Relaxed surfaces of CaDyNi4P4 (P4/mmm)

Miller indices refer to the conventional cell with roughly a = 3.9 Å, c = 9.4 Å. A slab's termination, or an adsorbate's site, needn't be the most stable one. Unless it was free, the lattice is the bulk crystal's, which may come from another functional.

A (001) slab (2 Ca, 2 Dy, 8 Ni and 8 P atoms), relaxed in r2SCAN:
20
Lattice="3.8715 0 0 0 7.7429 0 0 0 24.6474" pbc="T T F"
Ca 0 0 7.803
P 1.936 1.903 8.83
P 1.936 5.84 8.83
Ni 0 1.949 10.008
Ni 1.936 3.871 9.956
Ni 0 5.794 10.008
Ni 1.936 0 10.091
P 0 3.871 11.123
P 0 0 11.174
Dy 1.936 1.936 12.324
Dy 1.936 5.807 12.324
P 0 0 13.525
P 0 3.871 13.474
Ni 0 1.923 14.64
Ni 1.936 3.871 14.556
Ni 0 5.82 14.64
Ni 1.936 0 14.691
P 1.936 1.968 15.818
P 1.936 5.775 15.818
Ca 0 3.871 16.845

A (001) slab with S added as an adsorbate (4 Ca, 4 Dy, 16 Ni, 16 P and 1 S atoms), relaxed in r2SCAN with the first 22 atoms held:
41
Lattice="7.7429 0 0 0 7.7429 0 0 0 24.6474" pbc="T T F"
Ca 0 0 6.553
Ca 3.871 0 6.553
P 1.936 1.903 7.58
P 5.807 1.903 7.58
P 1.936 5.84 7.58
P 5.807 5.84 7.58
Ni 1.936 3.871 8.706
Ni 5.807 3.871 8.706
Ni 1.936 0 8.841
Ni 5.807 0 8.841
Ni 0 1.949 8.758
Ni 3.871 1.949 8.758
Ni 0 5.794 8.758
Ni 3.871 5.794 8.758
P 0 0 9.924
P 3.871 0 9.924
P 0 3.871 9.873
P 3.871 3.871 9.873
Dy 1.936 1.936 11.074
Dy 5.807 1.936 11.074
Dy 1.936 5.807 11.074
Dy 5.807 5.807 11.074
P 0.005 3.871 12.23
P 3.867 3.871 12.23
P 3.878 0.007 12.276
P 7.736 0.007 12.276
Ni 1.936 3.806 13.342
Ni 5.807 3.888 13.328
Ni 5.807 0.024 13.449
Ni 0.013 1.934 13.407
Ni 3.858 1.934 13.407
Ni 3.876 5.817 13.391
Ni 7.739 5.817 13.391
Ni 1.936 7.733 13.416
P 1.936 5.769 14.539
P 1.936 1.908 14.56
P 5.807 1.986 14.577
P 5.807 5.796 14.555
Ca 0.014 3.892 15.699
Ca 3.857 3.892 15.699
S 1.936 2.196 16.689
